Relaxed structures: Cc Ga2Se3(010) on Fd-3m C(110)

2 cells of Ga2Se3(010) on 9 of C(110), with [101] along [1-1-4]; the film is strained by −1.5% and −2.9% in the plane and +1.4% along its normal. The learned potential PET-MAD placed the film on the substrate, for up to three pairs of terminations. DFT then relaxed up to 6 Å on each side of the interface, with the rest of the substrate held and the rest of the film rigid, and the same atoms of each slab alone.

The interface (198 C, 32 Ga, 18 H and 48 Se atoms), relaxed in r2SCAN+rVV10:
296
Lattice="2.5165 7.1176 0 -10.0658 3.5588 0 0 0 50.4" pbc="T T F"
H -2.518 1.197 6.682
H -0.001 1.197 6.682
H -8.808 3.25 6.683
H -6.292 3.25 6.683
H -3.775 3.25 6.683
H -1.259 3.25 6.683
H -7.551 4.755 6.682
H -5.034 4.755 6.682
H -2.518 4.755 6.682
H -0.001 4.755 6.682
H -8.808 6.809 6.683
H -6.292 6.809 6.683
H -3.775 6.809 6.683
H -1.259 6.809 6.683
H 1.257 6.809 6.683
H -7.551 8.314 6.682
H -5.034 8.314 6.682
H -2.518 8.314 6.682
C -5.033 1.797 7.594
C -2.517 1.797 7.594
C 0 1.797 7.594
C -6.291 2.65 7.594
C -3.775 2.65 7.594
C -1.258 2.65 7.594
C -7.55 5.356 7.594
C -5.033 5.356 7.594
C -2.517 5.356 7.594
C 0 5.356 7.594
C -8.808 6.209 7.594
C -6.291 6.209 7.594
C -3.775 6.209 7.594
C -1.258 6.209 7.594
C 1.258 6.209 7.594
C -7.55 8.915 7.594
C -5.033 8.915 7.594
C -6.291 9.768 7.594
C 0 0.886 8.822
C -8.808 3.561 8.822
C -6.292 3.561 8.822
C -3.775 3.561 8.822
C -1.259 3.561 8.822
C 1.258 3.561 8.822
C -7.55 4.444 8.822
C -5.033 4.444 8.822
C -2.517 4.444 8.822
C 0 4.445 8.822
C -6.292 7.12 8.822
C -3.775 7.12 8.822
C -1.259 7.12 8.822
C 1.258 7.12 8.822
C -7.55 8.003 8.822
C -5.033 8.003 8.822
C -2.517 8.003 8.822
C 0 8.003 8.822
C -2.516 1.778 10.078
C 0 1.778 10.078
C -6.292 2.669 10.078
C -3.775 2.669 10.078
C -1.259 2.669 10.078
C -7.549 5.337 10.078
C -5.033 5.337 10.078
C -2.516 5.337 10.078
C 0 5.337 10.078
C -8.808 6.228 10.078
C -6.292 6.228 10.078
C -3.775 6.228 10.078
C -1.259 6.228 10.078
C 1.258 6.228 10.078
C -7.549 8.896 10.078
C -5.033 8.896 10.078
C -2.516 8.896 10.078
C -6.292 9.786 10.078
C -2.516 0.89 11.332
C 0 0.89 11.332
C -8.808 3.559 11.332
C -6.291 3.559 11.332
C -3.775 3.559 11.332
C -1.258 3.559 11.332
C 1.258 3.559 11.332
C -7.549 4.449 11.332
C -5.033 4.449 11.332
C -2.517 4.449 11.332
C 0 4.449 11.332
C -6.291 7.118 11.332
C -3.775 7.118 11.332
C -1.258 7.118 11.332
C 1.258 7.118 11.332
C -7.549 8.007 11.332
C -5.033 8.007 11.332
C -2.517 8.007 11.332
C -5.033 1.779 12.591
C -2.517 1.779 12.591
C 0 1.779 12.591
C -6.291 2.669 12.591
C -3.775 2.669 12.591
C -1.258 2.669 12.591
C -7.549 5.338 12.591
C -5.033 5.338 12.591
C -2.517 5.338 12.591
C 0 5.338 12.591
C -8.808 6.228 12.591
C -6.291 6.228 12.591
C -3.775 6.228 12.591
C -1.258 6.228 12.591
C 1.258 6.228 12.591
C -7.549 8.897 12.591
C -5.033 8.897 12.591
C -6.291 9.787 12.591
C -2.516 0.89 13.849
C 0 0.89 13.849
C -8.808 3.559 13.849
C -6.291 3.559 13.849
C -3.775 3.559 13.849
C -1.258 3.559 13.849
C 1.258 3.559 13.849
C -7.549 4.449 13.849
C -5.033 4.449 13.849
C -2.517 4.449 13.849
C 0 4.449 13.849
C -6.291 7.118 13.849
C -3.775 7.118 13.849
C -1.258 7.118 13.849
C 1.258 7.118 13.849
C -7.549 8.007 13.849
C -5.033 8.007 13.849
C -2.517 8.007 13.849
C -5.033 1.779 15.107
C -2.517 1.779 15.107
C 0 1.779 15.107
C -6.291 2.669 15.107
C -3.775 2.669 15.107
C -1.258 2.669 15.107
C -7.549 5.338 15.107
C -5.033 5.338 15.107
C -2.517 5.338 15.107
C 0 5.338 15.107
C -8.808 6.228 15.107
C -6.291 6.228 15.107
C -3.775 6.228 15.107
C -1.258 6.228 15.107
C 1.258 6.228 15.107
C -7.549 8.897 15.107
C -5.033 8.897 15.107
C -6.291 9.787 15.107
C -2.516 0.89 16.365
C 0 0.89 16.365
C -8.808 3.559 16.365
C -6.291 3.559 16.365
C -3.775 3.559 16.365
C -1.258 3.559 16.365
C 1.258 3.559 16.365
C -7.549 4.449 16.365
C -5.033 4.449 16.365
C -2.517 4.449 16.365
C 0 4.449 16.365
C -6.291 7.118 16.365
C -3.775 7.118 16.365
C -1.258 7.118 16.365
C 1.258 7.118 16.365
C -7.549 8.007 16.365
C -5.033 8.007 16.365
C -2.517 8.007 16.365
C -2.51 1.782 17.623
C -0.003 1.773 17.622
C -6.288 2.66 17.618
C -3.773 2.665 17.617
C -1.256 2.667 17.62
C -7.544 5.339 17.613
C 0.002 5.344 17.616
C -5.037 5.352 17.619
C -2.517 5.355 17.626
C -8.81 6.221 17.637
C -6.287 6.243 17.617
C -3.778 6.234 17.636
C -1.255 6.233 17.613
C 1.258 6.224 17.636
C -7.553 8.897 17.623
C -5.031 8.899 17.641
C -2.519 8.894 17.618
C -6.296 9.779 17.623
C -2.506 0.886 18.884
C -0.003 0.852 18.923
C -8.805 3.537 18.906
C -6.278 3.549 18.862
C -3.778 3.617 18.89
C -1.262 3.574 18.861
C 1.254 3.576 18.893
C -7.553 4.39 18.868
C -2.515 4.442 18.905
C -0.011 4.443 18.883
C -5.051 4.455 18.868
C -6.289 7.148 18.88
C -1.252 7.138 18.861
C 1.247 7.103 18.924
C -7.552 8.01 18.88
C -5.011 8.018 18.942
C -2.512 8.005 18.891
C -3.776 7.138 18.951
C -7.566 5.377 19.944
C 0.018 1.857 20.008
C -3.749 2.61 19.953
C -2.552 5.439 20.043
C -4.962 1.815 20.121
C -2.534 1.874 20.111
C -6.199 2.667 20.12
C -1.216 2.656 20.101
C -5.098 5.374 20.093
C -0.071 5.357 20.095
C -8.791 6.109 20.148
C -3.785 6.114 20.109
C -6.359 6.205 20.074
C -1.285 6.239 20.091
C -6.288 9.737 20.095
C 1.244 6.127 20.195
C -7.524 8.882 20.165
C -4.998 9.014 20.2
Ga -1.196 7.814 21.446
Ga -7.349 7.33 21.473
Se -0.921 3.977 21.623
Se -5.838 4.101 21.583
Se 1.331 7.199 21.899
Se -5.027 8.309 22.15
Ga 0.046 2.345 23.6
Se -3.812 1.537 23.774
Ga -4.547 3.815 23.771
Se -2.655 5.37 23.782
Se -7.801 7.065 23.813
Se -8.794 3.72 23.919
Ga 1.814 5.855 23.937
Ga -3.477 7.633 23.885
Se -5.609 4.66 25.684
Se 0.526 6.496 25.802
Se -0.995 2.682 25.888
Ga -7.544 3.377 25.909
Ga -1.305 5.057 25.861
Se -4.772 8.052 25.892
Se -9.131 3.574 27.743
Se -2.84 5.353 27.743
Se -3.915 2.038 27.763
Ga 0.53 2.409 27.795
Se -7.69 7.376 27.763
Ga -3.245 7.747 27.795
Ga -2.799 1.462 29.735
Se -5.774 4.519 29.654
Se 0.517 6.298 29.654
Ga -6.574 6.8 29.735
Ga -7.835 3.24 29.787
Ga -1.544 5.019 29.787
Se -0.737 2.74 29.871
Se -4.512 8.079 29.871
Ga -4.506 4.189 31.727
Ga 1.785 5.968 31.727
Se -4.096 1.795 31.78
Se -8.95 3.818 31.759
Se -2.659 5.597 31.759
Se -7.871 7.133 31.78
Ga -2.615 1.519 33.707
Se -0.769 2.928 33.675
Se -5.986 4.463 33.655
Se 0.305 6.243 33.655
Ga -6.39 6.857 33.707
Se -4.544 8.266 33.675
Ga 0.347 2.352 35.647
Se -8.919 3.629 35.565
Se -2.628 5.408 35.565
Ga -3.428 7.69 35.647
Ga -4.689 4.13 35.699
Ga 1.602 5.909 35.699
Se -3.883 1.851 35.782
Se -7.658 7.189 35.782
Ga -7.651 3.299 37.639
Ga -1.36 5.079 37.639
Se -0.951 2.685 37.691
Se -5.805 4.707 37.67
Se 0.486 6.487 37.67
Se -4.725 8.023 37.691
Se -3.897 2.017 39.583
Ga 0.523 2.426 39.635
Se -9.13 3.58 39.565
Se -2.839 5.36 39.565
Se -7.671 7.356 39.583
Ga -3.252 7.764 39.635
Se -5.781 4.529 41.368
Se 0.51 6.308 41.368
Ga -2.866 1.46 41.622
Ga -7.798 3.225 41.589
Ga -1.507 5.005 41.589
Ga -6.641 6.798 41.622
Se -0.754 2.721 41.697
Se -4.529 8.059 41.697
Ga -4.229 3.943 43.105
Ga -8.004 9.281 43.105
Se -8.967 3.809 43.56
Se -2.676 5.589 43.56
Se -3.962 1.747 43.716
Se -7.736 7.085 43.716

The strained slab of Cc Ga2Se3(010) alone (32 Ga and 48 Se atoms), relaxed in r2SCAN+rVV10:
80
Lattice="2.5165 7.1176 0 -10.0658 3.5588 0 0 0 35.84" pbc="T T F"
Se -5.909 4.418 6.92
Se 0.382 6.197 6.921
Se -0.85 2.922 7.076
Se -4.624 8.26 7.076
Ga -2.402 1.275 7.532
Ga -6.176 6.614 7.532
Se -8.992 3.614 8.94
Se -2.701 5.392 8.941
Ga 0.321 2.339 9.046
Ga -4.815 4.132 9.017
Ga 1.477 5.911 9.017
Ga -3.453 7.675 9.046
Se -3.953 1.864 9.268
Se -7.727 7.202 9.268
Ga -7.718 3.316 11.003
Ga -1.426 5.096 11.004
Se -1.009 2.693 11.072
Se -5.848 4.688 11.055
Se 0.445 6.469 11.055
Se -4.784 8.03 11.072
Se -9.192 3.578 12.947
Se -2.901 5.357 12.947
Se -3.975 2.042 12.967
Ga 0.47 2.413 12.999
Se -7.75 7.381 12.967
Ga -3.305 7.751 12.999
Ga -2.859 1.466 14.939
Se -5.834 4.523 14.857
Se 0.457 6.302 14.857
Ga -6.634 6.804 14.939
Ga -7.895 3.244 14.991
Ga -1.604 5.023 14.991
Se -0.798 2.744 15.074
Se -4.572 8.082 15.074
Ga -4.566 4.193 16.931
Ga 1.725 5.972 16.931
Se -4.157 1.799 16.983
Se -9.011 3.822 16.962
Se -2.72 5.601 16.962
Se -7.931 7.137 16.983
Ga -2.676 1.523 18.911
Se -0.83 2.932 18.879
Se -6.046 4.467 18.858
Se 0.245 6.247 18.858
Ga -6.451 6.861 18.911
Se -4.604 8.27 18.879
Se -8.98 3.633 20.769
Se -2.689 5.412 20.769
Ga 0.286 2.356 20.851
Ga -4.75 4.134 20.903
Ga 1.541 5.913 20.903
Ga -3.489 7.694 20.851
Se -3.943 1.855 20.986
Se -7.718 7.193 20.986
Ga -7.712 3.303 22.842
Ga -1.421 5.083 22.842
Se -1.011 2.689 22.895
Se -5.865 4.711 22.874
Se 0.426 6.491 22.874
Se -4.786 8.027 22.895
Se -3.957 2.021 24.787
Ga 0.462 2.429 24.839
Se -9.191 3.584 24.768
Se -2.9 5.364 24.768
Se -7.732 7.36 24.787
Ga -3.312 7.768 24.839
Se -5.841 4.533 26.572
Se 0.45 6.312 26.572
Ga -2.926 1.464 26.825
Ga -7.858 3.229 26.793
Ga -1.567 5.008 26.793
Ga -6.701 6.802 26.825
Se -0.814 2.725 26.901
Se -4.589 8.063 26.901
Ga -4.29 3.947 28.308
Ga 2.001 5.726 28.308
Se -9.028 3.813 28.764
Se -2.737 5.593 28.764
Se -4.022 1.751 28.92
Se -7.797 7.089 28.92
